Relaxed crystal structures

Sc5MgZn6 (Immm), relaxed in r2SCAN:
{"group": "Immm", "cell": {"a": 4.666, "b": 6.668, "c": 14.056}, "sites": [["Sc", "2a", 0, 0, 0], ["Sc", "4i", 0, 0, 0.3354], ["Sc", "4j", 0.5, 0, 0.1683], ["Mg", "2d", 0.5, 0, 0.5], ["Zn", "4h", 0, 0.2461, 0.5], ["Zn", "8l", 0, 0.2534, 0.1657]]}

Sc4ZnS2 (Cmcm), relaxed in r2SCAN:
{"group": "Cmcm", "cell": {"a": 3.658, "b": 11.944, "c": 12.542}, "sites": [["Sc", "4a", 0, 0, 0], ["Sc", "4c", 0, 0.4351, 0.25], ["Sc", "8f", 0, 0.2701, 0.6218], ["Zn", "4c", 0, 0.1098, 0.25], ["S", "8f", 0, 0.364, 0.0589]]}

Sc4ZnS2 (I4/mmm), relaxed in r2SCAN:
{"group": "I4/mmm", "cell": {"a": 3.577, "c": 21.383}, "sites": [["Zn", "2a", 0, 0, 0], ["Sc", "4e", 0, 0, 0.4283], ["Sc", "4e", 0, 0, 0.1919], ["S", "4e", 0, 0, 0.311]]}

Sc4ZnS2 (Cmcm), relaxed in PBEsol:
{"group": "Cmcm", "cell": {"a": 3.615, "b": 11.817, "c": 12.413}, "sites": [["Sc", "4a", 0, 0, 0], ["Sc", "4c", 0, 0.4355, 0.25], ["Sc", "8f", 0, 0.27, 0.62], ["Zn", "4c", 0, 0.1104, 0.25], ["S", "8f", 0, 0.3642, 0.0598]]}

Sc4AgZn3 (R-3m), relaxed in r2SCAN:
{"group": "R-3m", "cell": {"a": 4.742, "c": 23.238}, "sites": [["Sc", "6c", 0, 0, 0.1268], ["Sc", "6c", 0, 0, 0.3767], ["Ag", "3a", 0, 0, 0], ["Zn", "3b", 0, 0, 0.5], ["Zn", "6c", 0, 0, 0.2498]]}

Sc4Zn3Ga (R-3m), relaxed in r2SCAN:
{"group": "R-3m", "cell": {"a": 4.71, "c": 23.101}, "sites": [["Sc", "6c", 0, 0, 0.1248], ["Sc", "6c", 0, 0, 0.3749], ["Zn", "3a", 0, 0, 0], ["Zn", "6c", 0, 0, 0.2521], ["Ga", "3b", 0, 0, 0.5]]}
